Relaxed structures from a DFT study of these cases:
- methoxo(methyl)bis(methylcyclopentadienyl)hafnium adsorbed on a full inhibitor layer of acetylacetone (enol) (bound by Hacac + OH* → C5H7O2* + H2O; 3.3 per nm²) on amorphous HfO2 with 6.7 OH per nm²
- the reaction [C5H7O2]* + Hf(MeCp)2Me(OMe) → Me* + [C5H7O2]Hf(MeCp)2(OMe)* (Hf(MeCp)2Me(OMe) = methoxo(methyl)bis(methylcyclopentadienyl)hafnium) at a full inhibitor layer of acetylacetone (enol) (bound by Hacac + OH* → C5H7O2* + H2O; 3.3 per nm²) on amorphous HfO2 with 6.7 OH per nm²
- the reaction O-H* + Hf(MeCp)2Me(OMe) → O-Hf(MeCp)2(OMe)* + CH4 (Hf(MeCp)2Me(OMe) = methoxo(methyl)bis(methylcyclopentadienyl)hafnium) at a full inhibitor layer of acetylacetone (enol) (bound by Hacac + OH* → C5H7O2* + H2O; 3.3 per nm²) on amorphous HfO2 with 6.7 OH per nm²
- the reaction O-H* + Hf(MeCp)2Me(OMe) → O-Hf(MeCp)2Me* + MeOH (Hf(MeCp)2Me(OMe) = methoxo(methyl)bis(methylcyclopentadienyl)hafnium) at a full inhibitor layer of acetylacetone (enol) (bound by Hacac + OH* → C5H7O2* + H2O; 3.3 per nm²) on amorphous HfO2 with 6.7 OH per nm²
- methoxo(methyl)bis(methylcyclopentadienyl)hafnium adsorbed on a full inhibitor layer of acetylacetone (enol) (bound by Hacac + OH* → C5H7O2* + H2O; 3.3 per nm²), less one molecule per cell, on amorphous HfO2 with 6.7 OH per nm²
- the reaction O-H* + Hf(MeCp)2Me(OMe) → O-Hf(MeCp)2(OMe)* + CH4 (Hf(MeCp)2Me(OMe) = methoxo(methyl)bis(methylcyclopentadienyl)hafnium) at a full inhibitor layer of acetylacetone (enol) (bound by Hacac + OH* → C5H7O2* + H2O; 3.3 per nm²), less one molecule per cell, on amorphous HfO2 with 6.7 OH per nm²
- the reaction O-H* + Hf(MeCp)2Me(OMe) → O-Hf(MeCp)2Me* + MeOH (Hf(MeCp)2Me(OMe) = methoxo(methyl)bis(methylcyclopentadienyl)hafnium) at a full inhibitor layer of acetylacetone (enol) (bound by Hacac + OH* → C5H7O2* + H2O; 3.3 per nm²), less one molecule per cell, on amorphous HfO2 with 6.7 OH per nm²
- the reaction [C5H7O2]* + Hf(MeCp)2Me(OMe) → Me* + [C5H7O2]Hf(MeCp)2(OMe)* (Hf(MeCp)2Me(OMe) = methoxo(methyl)bis(methylcyclopentadienyl)hafnium) at a full inhibitor layer of acetylacetone (enol) (bound by Hacac + OH* → C5H7O2* + H2O; 3.3 per nm²), less one molecule per cell, on amorphous HfO2 with 6.7 OH per nm²

They can include metastable forms and reference structures, such as a clean host or a free molecule. Learned potentials proposed many of the starting structures, and made any amorphous part.

A slab (C28H48Hf29O67), relaxed in r2SCAN+rVV10 with the first 49 atoms held:
172
Lattice="11.0452 0 0 -0.3012 10.8186 0 0 0 32.5" pbc="T T F"
H 3.936 6.808 6
O 4.147 7.473 6.655
H 0.503 1.544 7.021
H 2.618 3.776 7.005
O 1.034 0.885 7.479
O 1.971 3.436 7.627
H 6.892 8.544 7.691
O 1.544 9.102 7.869
O 9.528 8.735 8.066
Hf 3.057 7.979 8.209
H 4.377 10.627 8.22
O 2.018 6.307 8.3
O 4.565 9.685 8.312
O 6.901 8.257 8.61
Hf -0.088 9.996 8.559
O 10.165 4.413 8.75
Hf 2.333 1.742 8.914
O 4.261 1.958 8.916
Hf 1.026 4.792 8.981
H 6.879 6.044 8.958
O 9.872 0.572 9.287
O 6.962 5.309 9.578
O 7.571 2.533 9.751
Hf 8.725 8.243 9.782
O 1.72 0.124 9.932
Hf 5.617 9.168 10.042
O 1.548 3.061 10.13
Hf 8.717 4.309 10.109
O 3.958 7.954 10.117
Hf 5.618 2.347 10.356
O 9.403 6.454 10.389
O 10.53 9.066 10.431
O 5.564 0.263 10.567
Hf 8.797 1.012 10.78
O 7.66 9.826 10.836
O 0.983 5.385 10.872
O 5.046 4.194 10.951
O 6.887 7.56 10.973
O 9.74 2.813 11.216
Hf 6.206 5.764 11.69
O 1.466 8.172 11.661
Hf 0.733 10.249 11.7
Hf -0.152 6.857 11.828
Hf 0.517 3.438 11.92
O 7.726 4.499 11.956
O 4.279 2.079 12.061
O 6.846 1.814 12.203
Hf 3.387 7.977 12.179
O 5.192 9.052 12.168
O 9.976 0.172 12.243
O 1.01 1.5 12.373
O 4.152 6.144 12.382
O 10.294 5.04 12.584
O 2.805 10.191 12.613
Hf 5.156 0.316 12.679
Hf 4.004 3.956 12.762
O 9.392 8.119 12.752
Hf 7.344 8.686 12.766
O 2.024 4.145 13.191
O 6.788 6.855 13.446
Hf 7.397 3.194 13.623
O 5.757 4.342 13.59
O 6.611 10.423 13.59
O 0.448 9.892 13.712
O 0.413 6.901 13.874
Hf 10.7 1.051 13.965
O -0.082 3.128 14.226
O 8.805 1.777 14.296
O 3.054 8.127 14.298
Hf 10.354 5.155 14.546
O 4.362 0.354 14.613
O 3.745 2.997 14.619
O 8.372 4.745 14.673
Hf 10.098 8.595 14.68
Hf 2.253 10.168 14.717
O 7.94 8.677 14.838
O 1.499 1.144 15.071
Hf 1.831 3.188 15.114
Hf 7.861 0.18 15.228
O 6.49 1.93 15.247
O 9.585 10.514 15.331
Hf 7.51 6.608 15.365
Hf 1.869 6.995 15.474
H 4.904 7.164 15.52
O 9.599 6.81 15.565
O 1.04 5.031 15.707
O 0.939 8.676 15.884
Hf 4.649 1.868 16.048
O 5.563 6.703 16.053
H 6.063 4.021 16.683
O 3.345 0.079 16.83
O 5.1 3.907 16.809
O 3.091 6.575 16.916
O 2.684 2.769 16.977
H 8.9 3.082 16.975
O 7.361 5.178 16.987
O 6.935 10.475 17.03
H 7.103 9.533 17.203
O 7.844 7.713 17.341
H 0.828 0.009 17.599
H 2.83 3.433 17.673
C 8.35 4.943 17.784
Hf 4.615 5.67 17.809
C 2.892 0.042 18.047
O 5.377 1.546 18.009
C 8.658 3.493 17.963
H 1.189 9.268 18.011
C 8.654 7.33 18.23
H 7.753 2.97 18.29
C 1.224 10.324 18.276
C 9.037 5.971 18.402
H 9.48 3.291 18.646
H 10.252 8.619 18.702
H 0.842 6.746 18.756
O 5.201 7.428 18.797
H 8.658 9.311 19.006
C 3.619 0.485 19.145
C 4.84 1.169 19.089
O 3.298 4.851 19.072
H 9.825 5.735 19.1
C 9.251 8.401 19.087
H 6.293 9.765 19.17
H 1.698 2.466 19.271
H 0.915 10.46 19.311
O 6.014 4.936 19.4
H 3.123 7.927 19.462
C 1.147 6.958 19.772
C 5.918 7.77 19.801
H 3.179 0.309 20.116
H 10.646 3.938 20.07
C 2.369 7.573 20.148
H 9.37 8.099 20.125
C 5.982 9.234 20.074
H 6.633 1.391 20.195
C 5.565 1.566 20.336
C 1.502 2.808 20.276
H 4.972 9.583 20.296
C 6.614 5.487 20.364
H 5.425 2.645 20.46
C 6.595 6.87 20.611
C 0.408 3.591 20.693
H 8.04 3.931 20.68
Hf 2.438 5.097 20.816
H 6.643 9.475 20.905
H 10.521 6.174 21.019
C 0.444 6.643 20.952
H 5.216 1.041 21.224
C 7.408 4.592 21.274
H 3.282 2.099 21.418
C 2.336 2.613 21.401
H 7.173 7.257 21.439
C 2.42 7.64 21.557
H 6.719 3.96 21.838
O 4.019 5.168 21.967
H 8.019 5.156 21.978
C 0.554 3.849 22.081
C 1.244 7.031 22.053
H 4.478 7.935 22.107
H 3.456 9.367 22.265
C 3.482 8.279 22.387
C 1.741 3.24 22.525
H 10.919 4.418 22.699
H 5.499 6.029 23.093
H 0.992 6.916 23.099
C 4.654 5.334 23.187
H 3.332 8.064 23.446
H 5.051 4.38 23.562
C 2.239 3.184 23.931
H 3.302 2.953 23.964
H 3.978 5.732 23.956
H 1.715 2.402 24.489
H 2.079 4.125 24.461

A slab (C15H32Hf28O66), relaxed in r2SCAN+rVV10 with the first 49 atoms held:
141
Lattice="11.0452 0 0 -0.3012 10.8186 0 0 0 30" pbc="T T F"
H 3.936 6.808 6
O 4.147 7.473 6.655
H 0.503 1.544 7.021
H 2.618 3.776 7.005
O 1.034 0.885 7.479
O 1.971 3.436 7.627
H 6.892 8.544 7.691
O 1.544 9.102 7.87
O 9.528 8.735 8.066
Hf 3.057 7.979 8.209
H 4.377 10.627 8.22
O 2.018 6.307 8.3
O 4.565 9.685 8.312
O 6.901 8.257 8.61
Hf -0.088 9.996 8.559
O 10.165 4.413 8.75
Hf 2.333 1.742 8.914
O 4.261 1.958 8.916
Hf 1.026 4.792 8.981
H 6.879 6.044 8.958
O 9.872 0.572 9.287
O 6.962 5.309 9.578
O 7.571 2.533 9.751
Hf 8.725 8.243 9.782
O 1.72 0.124 9.932
Hf 5.617 9.168 10.042
O 1.548 3.061 10.13
Hf 8.717 4.309 10.109
O 3.958 7.954 10.117
Hf 5.618 2.347 10.356
O 9.403 6.454 10.389
O 10.53 9.066 10.431
O 5.564 0.263 10.567
Hf 8.797 1.012 10.78
O 7.66 9.826 10.836
O 0.983 5.385 10.872
O 5.046 4.194 10.951
O 6.887 7.56 10.973
O 9.74 2.813 11.216
Hf 6.206 5.764 11.69
O 1.466 8.172 11.661
Hf 0.733 10.249 11.7
Hf -0.152 6.857 11.828
Hf 0.517 3.438 11.92
O 7.726 4.499 11.956
O 4.279 2.079 12.061
O 6.846 1.814 12.203
Hf 3.387 7.977 12.179
O 5.192 9.052 12.168
O 9.976 0.18 12.259
O 1.013 1.496 12.359
O 4.185 6.155 12.38
O 10.287 5.044 12.596
O 2.797 10.203 12.606
Hf 5.131 0.315 12.682
Hf 7.366 8.684 12.747
Hf 4.056 3.938 12.821
O 9.417 8.115 12.772
O 2.066 4.097 13.156
O 6.807 6.869 13.477
O 6.666 10.457 13.492
Hf 7.424 3.198 13.587
O 5.798 4.371 13.599
O 0.441 9.924 13.721
O 0.397 6.862 13.905
Hf 10.761 1.083 13.983
O -0.038 3.157 14.185
O 8.847 1.782 14.275
O 3.002 8.112 14.26
O 3.846 2.769 14.615
Hf 10.257 5.14 14.579
O 4.41 0.168 14.666
Hf 10.122 8.622 14.707
Hf 2.232 10.117 14.741
O 8.289 4.769 14.759
O 7.941 8.748 14.817
H 5.048 6.308 15.047
Hf 7.871 0.185 15.123
O 1.529 1.223 15.099
O 6.526 1.926 15.055
Hf 1.921 3.324 15.062
O 3.221 5.252 15.301
Hf 7.502 6.674 15.427
Hf 1.863 6.847 15.368
O 9.599 10.539 15.394
O 9.556 6.863 15.611
O 0.786 4.982 15.841
O 0.964 8.651 15.835
O 5.479 6.352 15.918
Hf 4.831 1.674 16.04
O 6.225 10.807 16.648
H 6.472 3.931 16.792
O 3.162 0.061 16.88
O 3.045 3.105 16.929
O 5.541 3.664 16.869
H 6.083 9.914 16.988
Hf 4.132 5.117 17.064
H 0.51 0.147 17.222
O 7.703 5.332 17.203
O 7.435 7.998 17.212
O 2.778 6.831 17.259
H 2.667 2.927 17.8
H 0.748 9.452 17.864
C 2.489 0.21 17.975
H 2.643 7.412 18.009
C 0.786 10.529 18.043
O 5.075 1.509 18.234
C 8.167 7.947 18.249
H 9.16 9.809 18.198
C 8.29 5.505 18.312
H 9.337 3.673 18.539
O 5.167 6.263 18.626
C 8.648 6.762 18.814
O 3.104 4.585 18.943
C 8.497 9.269 18.881
H 7.596 9.878 18.979
H 0.329 10.779 18.999
C 3.009 0.827 19.115
H 7.688 3.644 19.143
C 8.592 4.256 19.088
C 4.304 1.367 19.214
H 5.519 8.771 19.407
C 4.71 6.834 19.66
H 9.218 6.815 19.732
H 8.991 9.165 19.846
H 2.389 0.829 20.001
C 2.828 5.291 19.967
H 8.964 4.462 20.091
H 0.771 4.835 20.164
C 5.487 8.002 20.184
C 3.535 6.438 20.326
H 6.519 7.695 20.365
C 4.824 1.832 20.545
H 5 2.91 20.488
H 5.789 1.359 20.736
C 1.669 4.814 20.788
H 1.833 3.772 21.072
H 5.054 8.42 21.091
H 3.233 6.98 21.21
H 4.141 1.618 21.366
H 1.507 5.417 21.68

A slab (C29H52Hf29O67), relaxed in r2SCAN+rVV10 with the first 49 atoms held:
177
Lattice="11.0452 0 0 -0.3012 10.8186 0 0 0 32.5" pbc="T T F"
H 3.936 6.808 6
O 4.147 7.473 6.655
H 0.503 1.544 7.021
H 2.618 3.776 7.005
O 1.034 0.885 7.479
O 1.971 3.436 7.627
H 6.892 8.544 7.691
O 1.544 9.102 7.87
O 9.528 8.735 8.066
Hf 3.057 7.979 8.209
H 4.377 10.627 8.22
O 2.018 6.307 8.3
O 4.565 9.685 8.312
O 6.901 8.257 8.61
Hf -0.088 9.996 8.559
O 10.165 4.413 8.75
Hf 2.333 1.742 8.914
O 4.261 1.958 8.916
Hf 1.026 4.792 8.981
H 6.879 6.044 8.958
O 9.872 0.572 9.287
O 6.962 5.309 9.578
O 7.571 2.533 9.751
Hf 8.725 8.243 9.782
O 1.72 0.124 9.932
Hf 5.617 9.168 10.042
O 1.548 3.061 10.13
Hf 8.717 4.309 10.109
O 3.958 7.954 10.117
Hf 5.618 2.347 10.356
O 9.403 6.454 10.389
O 10.53 9.066 10.431
O 5.564 0.263 10.567
Hf 8.797 1.012 10.78
O 7.66 9.826 10.836
O 0.983 5.385 10.872
O 5.046 4.194 10.951
O 6.887 7.56 10.973
O 9.74 2.813 11.216
Hf 6.206 5.764 11.69
O 1.466 8.172 11.661
Hf 0.733 10.249 11.7
Hf -0.152 6.857 11.828
Hf 0.517 3.438 11.92
O 7.726 4.499 11.956
O 4.279 2.079 12.061
O 6.846 1.814 12.203
Hf 3.387 7.977 12.179
O 5.192 9.052 12.168
O 9.979 0.184 12.256
O 1.019 1.499 12.354
O 4.188 6.156 12.372
O 10.274 5.049 12.581
O 2.803 10.199 12.61
Hf 5.149 0.31 12.683
Hf 4.038 3.956 12.798
O 9.417 8.119 12.775
Hf 7.365 8.683 12.753
O 2.049 4.139 13.147
O 6.799 6.864 13.483
O 6.662 10.437 13.512
Hf 7.414 3.183 13.593
O 5.783 4.343 13.602
O 0.452 9.921 13.716
O 0.39 6.865 13.906
Hf 10.762 1.091 13.979
O -0.043 3.17 14.163
O 8.854 1.809 14.3
O 3.001 8.11 14.272
O 3.786 2.798 14.568
Hf 10.234 5.143 14.56
O 4.428 0.181 14.66
Hf 10.131 8.62 14.709
Hf 2.242 10.12 14.725
O 8.268 4.771 14.759
O 7.949 8.726 14.83
O 1.523 1.246 15.09
O 6.517 1.849 15.106
Hf 1.886 3.371 15.06
H 4.987 6.56 15.131
Hf 7.901 0.171 15.155
O 3.209 5.275 15.318
Hf 7.506 6.674 15.425
Hf 1.842 6.832 15.381
O 9.626 10.535 15.365
O 9.557 6.85 15.613
O 0.744 4.985 15.832
O 0.974 8.671 15.851
Hf 4.74 1.778 15.971
O 5.461 6.549 15.982
H 6.426 3.928 16.618
O 5.482 3.718 16.67
O 3.218 0.172 16.833
O 2.987 3.192 16.935
O 6.745 10.573 16.907
Hf 4.17 5.233 17.105
H 6.895 9.624 17.073
H 0.622 0.406 17.22
O 7.553 5.286 17.174
O 2.561 6.666 17.339
O 7.634 7.933 17.283
H 2.675 2.941 17.81
H 0.777 9.661 17.805
C 2.6 0.306 17.959
C 0.868 10.729 18.028
O 5.237 1.479 18.102
H 2.47 7.274 18.088
C 8.06 5.319 18.336
C 8.299 7.752 18.349
H 8.874 3.369 18.502
H 9.819 9.194 18.487
H 0.225 3.96 18.661
O 4.94 6.805 18.654
H 8.227 9.843 18.825
C 8.523 6.498 18.926
H 0.727 0.158 18.992
H 7.192 3.483 18.964
C 8.154 3.996 19.036
H 1.671 4.886 19.038
C 8.872 8.981 18.993
H 5.876 9.439 19.021
C 3.242 0.766 19.107
C 4.593 1.179 19.133
H 0.078 5.632 19.161
C 4.073 4.386 19.261
C 0.638 4.715 19.337
C 4.611 7.77 19.348
H 3.639 3.397 19.431
H 5.142 4.3 19.505
H 3.097 9.248 19.514
C 3.251 8.189 19.704
C 5.676 8.714 19.822
H 9.015 6.449 19.887
H 2.703 0.695 20.042
H 3.641 5.064 19.991
H 6.59 8.156 20.011
H 8.463 4.085 20.077
H 9.075 8.845 20.056
H 6.332 0.962 20.333
C 5.307 1.316 20.449
H 1.008 9.337 20.393
C 2.317 7.62 20.519
H 0.2 7.762 20.493
H 5.35 2.378 20.706
H 5.364 9.26 20.71
C 0.538 4.255 20.75
H 2.109 2.689 20.862
C 1.051 8.352 20.85
O 2.446 6.457 21.104
H 4.808 0.774 21.252
C 1.316 3.232 21.353
H 9.98 5.529 21.61
C 10.69 4.724 21.74
H 4.939 4.944 21.815
H 0.95 8.436 21.934
C 0.85 3.029 22.68
Hf 1.934 5.271 22.653
C 4.433 4.913 22.768
H 3.854 2.778 22.933
C 10.87 3.963 22.925
C 3.841 3.776 23.345
H 1.228 2.3 23.38
H 4.454 7.044 23.429
C 4.159 6.021 23.613
H 9.954 6.689 23.576
O 0.975 6.596 23.71
H 10.329 4.089 23.851
C 10.794 7.056 24.18
H 10.768 8.151 24.159
C 3.196 4.182 24.547
C 3.426 5.566 24.732
H 2.654 3.543 25.23
H 10.631 6.739 25.217
H 2.713 7.4 25.57
C 2.978 6.392 25.888
H 2.107 5.953 26.376
H 3.776 6.468 26.632

A slab (C29H52Hf29O67), relaxed in r2SCAN+rVV10 with the first 49 atoms held:
177
Lattice="11.0452 0 0 -0.3012 10.8186 0 0 0 32.5" pbc="T T F"
H 3.936 6.808 6
O 4.147 7.473 6.655
H 0.503 1.544 7.021
H 2.618 3.776 7.005
O 1.034 0.885 7.479
O 1.971 3.436 7.627
H 6.892 8.544 7.691
O 1.544 9.102 7.87
O 9.528 8.735 8.066
Hf 3.057 7.979 8.209
H 4.377 10.627 8.22
O 2.018 6.307 8.3
O 4.565 9.685 8.312
O 6.901 8.257 8.61
Hf -0.088 9.996 8.559
O 10.165 4.413 8.75
Hf 2.333 1.742 8.914
O 4.261 1.958 8.916
Hf 1.026 4.792 8.981
H 6.879 6.044 8.958
O 9.872 0.572 9.287
O 6.962 5.309 9.578
O 7.571 2.533 9.751
Hf 8.725 8.243 9.782
O 1.72 0.124 9.932
Hf 5.617 9.168 10.042
O 1.548 3.061 10.13
Hf 8.717 4.309 10.109
O 3.958 7.954 10.117
Hf 5.618 2.347 10.356
O 9.403 6.454 10.389
O 10.53 9.066 10.431
O 5.564 0.263 10.567
Hf 8.797 1.012 10.78
O 7.66 9.826 10.836
O 0.983 5.385 10.872
O 5.046 4.194 10.951
O 6.887 7.56 10.973
O 9.74 2.813 11.216
Hf 6.206 5.764 11.69
O 1.466 8.172 11.661
Hf 0.733 10.249 11.7
Hf -0.152 6.857 11.828
Hf 0.517 3.438 11.92
O 7.726 4.499 11.956
O 4.279 2.079 12.061
O 6.846 1.814 12.203
Hf 3.387 7.977 12.179
O 5.192 9.052 12.168
O 9.969 0.177 12.259
O 1.003 1.494 12.353
O 4.194 6.154 12.382
O 10.29 5.046 12.601
O 2.794 10.203 12.6
Hf 5.147 0.316 12.678
Hf 7.377 8.675 12.746
Hf 4.061 3.936 12.839
O 9.42 8.116 12.78
O 2.065 4.051 13.141
O 6.82 6.865 13.487
O 6.687 10.448 13.483
Hf 7.442 3.196 13.577
O 5.807 4.349 13.615
O 0.443 9.926 13.719
O 0.397 6.873 13.909
Hf 10.761 1.087 13.979
O -0.044 3.169 14.2
O 8.852 1.78 14.282
O 3.009 8.113 14.262
O 4.425 0.143 14.645
Hf 10.265 5.152 14.586
O 3.833 2.749 14.664
Hf 10.138 8.629 14.717
Hf 2.236 10.128 14.73
O 8.298 4.777 14.776
O 7.949 8.741 14.833
O 6.534 1.886 15.005
Hf 7.878 0.172 15.122
O 1.523 1.236 15.083
Hf 1.907 3.336 15.068
H 5.033 6.599 15.057
O 3.175 5.238 15.168
Hf 7.542 6.692 15.44
Hf 1.872 6.859 15.389
O 9.605 10.542 15.388
O 9.579 6.872 15.642
O 0.976 8.677 15.843
O 0.783 5.007 15.861
O 5.494 6.435 15.899
Hf 4.867 1.632 16.027
H 6.521 3.856 16.599
O 6.189 10.815 16.62
O 5.591 3.621 16.733
O 3.164 0.157 16.838
Hf 4.205 5.1 16.882
O 2.966 3.274 17.014
H 5.997 9.965 17.036
H 0.527 0.499 17.168
O 7.603 5.341 17.21
O 2.945 6.849 17.178
O 7.387 8.012 17.243
H 0.618 9.711 17.661
H 3.236 7.588 17.75
C 2.488 0.314 17.93
H 2.632 3.012 17.88
C 0.745 10.757 17.95
O 5.108 1.531 18.225
H 0.289 4.65 18.314
C 7.72 5.444 18.472
C 7.6 7.891 18.485
H 8.204 9.911 18.809
H 0.598 0.145 18.922
H 6.931 3.51 18.857
O 4.188 8.588 18.895
H 8.68 3.633 19.041
H 1.417 5.77 19.032
C 3.055 0.809 19.102
C 7.809 6.668 19.138
C 4.391 1.229 19.211
C 7.735 4.15 19.23
C 4.279 5.112 19.178
C 0.46 5.276 19.196
H 10.716 6.029 19.201
C 7.568 9.162 19.287
H 6.544 9.545 19.274
H 5.155 5.729 19.434
H 1.725 8.968 19.408
H 4.49 4.112 19.579
H 3.436 5.534 19.733
H 2.464 0.732 20.004
C 3.667 8.31 19.985
C 2.234 8.357 20.14
H 7.928 6.669 20.214
H 2.328 3.27 20.267
H 7.62 4.296 20.303
H 7.881 9.009 20.32
C 0.437 4.436 20.427
H 10.711 8.748 20.4
H 5.984 0.822 20.549
C 5.029 1.353 20.567
H 5.255 2.403 20.774
C 1.401 3.457 20.789
H 5.408 7.454 20.883
C 1.439 7.695 21.031
H 10.41 7.15 21.119
C -0.012 8.045 21.166
C 4.559 8.073 21.177
H 4.402 0.947 21.36
C 10.445 4.362 21.383
H 9.569 4.993 21.4
H 4.951 9.048 21.483
O 1.874 6.737 21.811
C 0.909 2.733 21.908
H 4.028 7.629 22.014
H -0.172 8.492 22.152
C 10.726 3.305 22.289
H 4.506 5.293 22.263
H 1.399 1.905 22.396
H 3.683 2.797 22.69
Hf 1.423 5.008 22.756
H 10.118 3.007 23.131
C 3.919 4.959 23.106
C 3.467 3.646 23.319
H 9.175 5.071 23.845
H 9.4 6.829 23.842
O 0.087 5.734 23.972
C 3.395 5.769 24.151
C 9.78 5.888 24.259
H 3.533 6.835 24.258
C 2.649 3.645 24.483
H 2.148 2.788 24.911
C 2.636 4.955 25.02
H 9.619 5.911 25.343
H 1.599 6.426 26.175
C 1.939 5.394 26.261
H 1.068 4.771 26.464
H 2.61 5.327 27.122

A slab (C15H32Hf28O66), relaxed in r2SCAN+rVV10 with the first 49 atoms held:
141
Lattice="11.0452 0 0 -0.3012 10.8186 0 0 0 30" pbc="T T F"
H 3.936 6.808 6
O 4.147 7.473 6.655
H 0.503 1.544 7.021
H 2.618 3.776 7.005
O 1.034 0.885 7.479
O 1.971 3.436 7.627
H 6.892 8.544 7.691
O 1.544 9.102 7.87
O 9.528 8.735 8.066
Hf 3.057 7.979 8.209
H 4.377 10.627 8.22
O 2.018 6.307 8.3
O 4.565 9.685 8.312
O 6.901 8.257 8.61
Hf -0.088 9.996 8.559
O 10.165 4.413 8.75
Hf 2.333 1.742 8.914
O 4.261 1.958 8.916
Hf 1.026 4.792 8.981
H 6.879 6.044 8.958
O 9.872 0.572 9.287
O 6.962 5.309 9.578
O 7.571 2.533 9.751
Hf 8.725 8.243 9.782
O 1.72 0.124 9.932
Hf 5.617 9.168 10.042
O 1.548 3.061 10.13
Hf 8.717 4.309 10.109
O 3.958 7.954 10.117
Hf 5.618 2.347 10.356
O 9.403 6.454 10.389
O 10.53 9.066 10.431
O 5.564 0.263 10.567
Hf 8.797 1.012 10.78
O 7.66 9.826 10.836
O 0.983 5.385 10.872
O 5.046 4.194 10.951
O 6.887 7.56 10.973
O 9.74 2.813 11.216
Hf 6.206 5.764 11.69
O 1.466 8.172 11.661
Hf 0.733 10.249 11.7
Hf -0.152 6.857 11.828
Hf 0.517 3.438 11.92
O 7.726 4.499 11.956
O 4.279 2.079 12.061
O 6.846 1.814 12.203
Hf 3.387 7.977 12.179
O 5.192 9.052 12.168
O 9.927 0.131 12.273
O 0.949 1.446 12.324
O 4.207 6.144 12.3
O 10.3 5.034 12.583
O 2.808 10.192 12.6
Hf 5.136 0.314 12.673
Hf 7.385 8.678 12.735
Hf 4.042 4.014 12.807
O 9.431 8.099 12.771
O 2.097 3.717 13.119
O 6.831 6.854 13.456
O 6.668 10.436 13.499
Hf 7.442 3.167 13.602
O 5.758 4.277 13.727
O 0.466 9.912 13.723
O 0.415 6.86 13.885
Hf 10.742 1.055 13.958
O 8.842 1.736 14.249
O 10.949 3.146 14.193
O 3.092 8.139 14.284
O 4.408 0.227 14.643
Hf 10.277 5.155 14.563
O 3.184 5.294 14.593
O 8.305 4.769 14.747
Hf 10.171 8.596 14.703
Hf 2.261 10.1 14.742
O 7.973 8.724 14.798
Hf 7.904 0.124 15.124
O 1.513 1.217 15.08
O 6.599 1.859 15.096
O 3.886 2.895 15.078
Hf 1.835 3.242 15.097
H 5.016 7.018 15.155
Hf 7.559 6.673 15.421
Hf 1.941 6.819 15.409
O 9.626 10.512 15.385
O 9.601 6.853 15.632
O 0.819 4.992 15.788
O 5.508 6.49 15.808
O 1.029 8.624 15.822
Hf 4.992 1.502 16.171
Hf 4.237 4.853 16.187
O 6.199 10.693 16.618
O 3.173 0.117 16.857
O 5.603 3.53 16.971
H 6.531 3.823 16.987
O 3.091 6.334 16.984
H 6.047 9.832 17.03
O 2.679 3.624 17.074
H 0.496 0.202 17.174
O 7.585 5.339 17.187
O 7.48 8.024 17.181
H 2.107 4.162 17.635
H 3.945 7.358 17.837
H 0.764 9.502 17.804
C 2.473 0.265 17.952
C 0.773 10.577 17.988
O 5.106 1.401 18.307
C 7.946 5.481 18.407
O 4.527 7.949 18.418
C 7.9 7.927 18.374
H 8.865 3.589 18.695
H 9.011 9.7 18.667
H 2.072 7.427 18.934
H 7.289 9.898 18.939
H 0.313 10.803 18.948
C 8.176 6.712 19.013
C 2.962 0.871 19.1
C 8.127 9.22 19.101
H 7.172 3.645 19.156
C 8.108 4.209 19.183
C 4.261 1.358 19.252
C 3.845 8.394 19.47
C 2.528 8.096 19.656
H -0.189 8.028 19.751
H 5.19 9.983 19.841
H 2.323 0.869 19.97
H 8.51 6.73 20.04
H 8.398 4.386 20.217
H 8.295 9.08 20.167
C 4.702 9.178 20.396
C 4.714 1.873 20.582
H 4.656 2.966 20.561
H 5.758 1.606 20.746
C 0.286 7.972 20.734
C 1.664 8.607 20.701
H 5.496 8.523 20.765
H 0.37 6.909 20.977
H 4.125 9.582 21.221
H 4.095 1.504 21.397
H 10.712 8.468 21.48
O 1.945 9.494 21.505
